Relaxed surfaces of Cu3AsTe4 (I-42m)

Miller indices refer to the conventional cell with roughly a = 6.0 Å, c = 11.9 Å. A slab's termination, or an adsorbate's site, needn't be the most stable one. Unless it was free, the lattice is the bulk crystal's, which may come from another functional.

A (112) slab with CO added as an adsorbate (3 As, 1 C, 9 Cu, 1 O and 12 Te atoms), relaxed in RPBE with the first 16 atoms held:
26
Lattice="7.4442 0 0 0 8.6574 0 0 0 22.23" pbc="T T F"
Te 3.631 2.187 5.85
Te 3.631 6.47 5.85
Te 7.442 0 5.959
Te 7.388 4.329 6.136
As 4.885 0 6.839
Cu 1.186 2.169 6.78
Cu 4.879 4.329 6.777
Cu 1.186 6.488 6.78
Te 1.113 2.079 9.402
Te 5.015 4.329 9.425
Te 1.113 6.578 9.402
Te 4.916 0 9.563
Cu 2.41 0 10.328
Cu 6.132 2.164 10.328
As 2.41 4.329 10.328
Cu 6.132 6.493 10.328
Te 5.976 2.138 12.948
Te 2.298 0.165 12.95
Te 6.054 6.546 12.957
Te 2.417 4.364 13.141
Cu 7.313 4.313 13.276
Cu 3.526 6.641 13.306
As 7.302 0.043 14.061
Cu 3.585 2.187 14.097
C 3.589 2.132 15.953
O 3.598 2.082 17.102

A (112) slab with CO added as an adsorbate (3 As, 1 C, 9 Cu, 1 O and 12 Te atoms), relaxed in RPBE with the first 16 atoms held:
26
Lattice="7.4442 0 0 0 8.6574 0 0 0 22.23" pbc="T T F"
As 7.308 0 5.634
Cu 3.586 2.113 6.312
Cu 3.586 6.545 6.312
Cu 7.328 4.329 6.368
Te 2.409 4.329 6.51
Te 2.289 0 6.772
Te 6.072 2.13 6.773
Te 6.072 6.527 6.773
Cu 2.41 0 9.402
Cu 6.132 2.164 9.402
As 2.41 4.329 9.402
Cu 6.132 6.493 9.402
Te 4.916 0 10.167
Te 1.113 2.079 10.328
Te 5.015 4.329 10.305
Te 1.113 6.578 10.328
Cu 1.451 2.733 12.829
Cu 5.076 4.782 12.904
Te 0.304 5.121 12.942
As 5.036 0.379 12.952
Te 0.096 0.721 13.905
Te 3.83 2.657 13.88
Te 4 6.871 14.128
Cu 1.293 7.047 14.419
C 1.051 6.764 16.263
O 0.879 6.596 17.385

A (112) slab (3 As, 9 Cu and 12 Te atoms), relaxed in RPBE with the first 16 atoms held:
24
Lattice="7.4442 0 0 0 8.6574 0 0 0 22.23" pbc="T T F"
Te 3.631 2.187 5.85
Te 3.631 6.47 5.85
Te 7.442 0 5.959
Te 7.388 4.329 6.136
As 4.885 0 6.839
Cu 1.186 2.169 6.78
Cu 4.879 4.329 6.777
Cu 1.186 6.488 6.78
Te 1.113 2.079 9.402
Te 5.015 4.329 9.425
Te 1.113 6.578 9.402
Te 4.916 0 9.563
Cu 2.41 0 10.328
Cu 6.132 2.164 10.328
As 2.41 4.329 10.328
Cu 6.132 6.493 10.328
Te 6.059 2.142 12.953
Te 6.053 6.533 12.956
Te 2.277 8.653 12.954
Te 2.395 4.324 13.226
Cu 3.577 2.106 13.411
Cu 7.316 4.34 13.364
Cu 3.572 6.542 13.421
As 7.294 0.007 14.087

A (102) slab with CO added as an adsorbate (4 As, 1 C, 12 Cu, 1 O and 16 Te atoms), relaxed in RPBE with the first 16 atoms held:
34
Lattice="6.1217 0 0 0 17.2225 0 0 0 20.9159" pbc="T T F"
Te 4.573 2.229 5.864
As 0.226 4.211 5.897
Te 4.665 6.269 5.92
Te 4.49 10.631 5.941
Te 4.784 15.122 6.012
Cu 5.844 0.137 6.538
Cu 5.759 8.482 6.506
Cu 5.657 12.83 6.526
Cu 3.134 6.27 8.008
Te 1.761 17.173 8.041
Cu 3.208 2.173 8.096
Te 1.578 8.362 8.141
Te 1.516 13.023 8.096
Cu 3.251 14.999 8.07
Te 1.564 4.217 8.247
As 3.091 10.67 8.192
Te 4.633 6.381 10.164
As 0.034 17.173 10.226
Te 4.553 2.181 10.32
Cu 6.119 4.267 10.33
Cu 0.153 8.423 10.322
Cu 0.181 12.825 10.346
Te 4.581 14.812 10.327
Te 4.823 10.651 10.375
Cu 2.779 10.445 11.872
Cu 2.584 14.993 11.881
Te 1.628 4.243 12.349
Te 1.729 12.691 12.391
Cu 3.072 2.048 12.502
As 3.254 6.324 12.496
Te 1.415 17.188 12.476
Te 1.517 8.344 12.556
C 4.037 1.981 14.101
O 4.582 2.002 15.113

A (102) slab with CO added as an adsorbate (4 As, 1 C, 12 Cu, 1 O and 16 Te atoms), relaxed in RPBE with the first 16 atoms held:
34
Lattice="6.1217 0 0 0 17.2225 0 0 0 20.9159" pbc="T T F"
Te 4.573 2.229 5.864
As 0.226 4.211 5.897
Te 4.665 6.269 5.92
Te 4.49 10.631 5.941
Te 4.784 15.122 6.012
Cu 5.844 0.137 6.538
Cu 5.759 8.482 6.506
Cu 5.657 12.83 6.526
Cu 3.134 6.27 8.008
Te 1.761 17.173 8.041
Cu 3.208 2.173 8.096
Te 1.578 8.362 8.141
Te 1.516 13.023 8.096
Cu 3.251 14.999 8.07
Te 1.564 4.217 8.247
As 3.091 10.67 8.192
Te 4.758 2.195 10.205
Te 4.633 6.385 10.177
As 0.045 17.065 10.19
Cu 0.178 8.393 10.324
Te 4.876 10.583 10.334
Cu 0.082 12.845 10.272
Cu 0.113 4.346 10.434
Te 4.208 14.564 10.517
Cu 2.791 2.245 11.833
Cu 2.82 10.588 11.846
Te 2.022 13.009 12.001
Te 1.4 0.183 12.442
Te 1.664 4.415 12.514
As 3.304 6.502 12.518
Te 1.536 8.52 12.545
Cu 3.032 15.428 12.726
C 3.952 15.373 14.333
O 4.49 15.33 15.347

A (102) slab (4 As, 12 Cu and 16 Te atoms), relaxed in RPBE with the first 16 atoms held:
32
Lattice="6.1217 0 0 0 17.2225 0 0 0 20.9159" pbc="T T F"
Te 4.573 2.229 5.864
As 0.226 4.211 5.897
Te 4.665 6.269 5.92
Te 4.49 10.631 5.941
Te 4.784 15.122 6.012
Cu 5.844 0.137 6.538
Cu 5.759 8.482 6.506
Cu 5.657 12.83 6.526
Cu 3.134 6.27 8.008
Te 1.761 17.173 8.041
Cu 3.208 2.173 8.096
Te 1.578 8.362 8.141
Te 1.516 13.023 8.096
Cu 3.251 14.999 8.07
Te 1.564 4.217 8.247
As 3.091 10.67 8.192
Te 4.627 6.373 10.172
As 0.039 17.148 10.239
Te 4.644 2.227 10.274
Cu 0.154 8.412 10.33
Cu 0.186 12.818 10.35
Te 4.578 14.796 10.322
Cu 0.079 4.318 10.418
Te 4.83 10.64 10.376
Cu 2.709 2.121 11.924
Cu 2.793 10.464 11.882
Cu 2.6 14.996 11.893
Te 1.733 12.702 12.397
Te 1.606 4.33 12.51
As 3.3 6.382 12.527
Te 1.436 17.191 12.492
Te 1.525 8.37 12.561
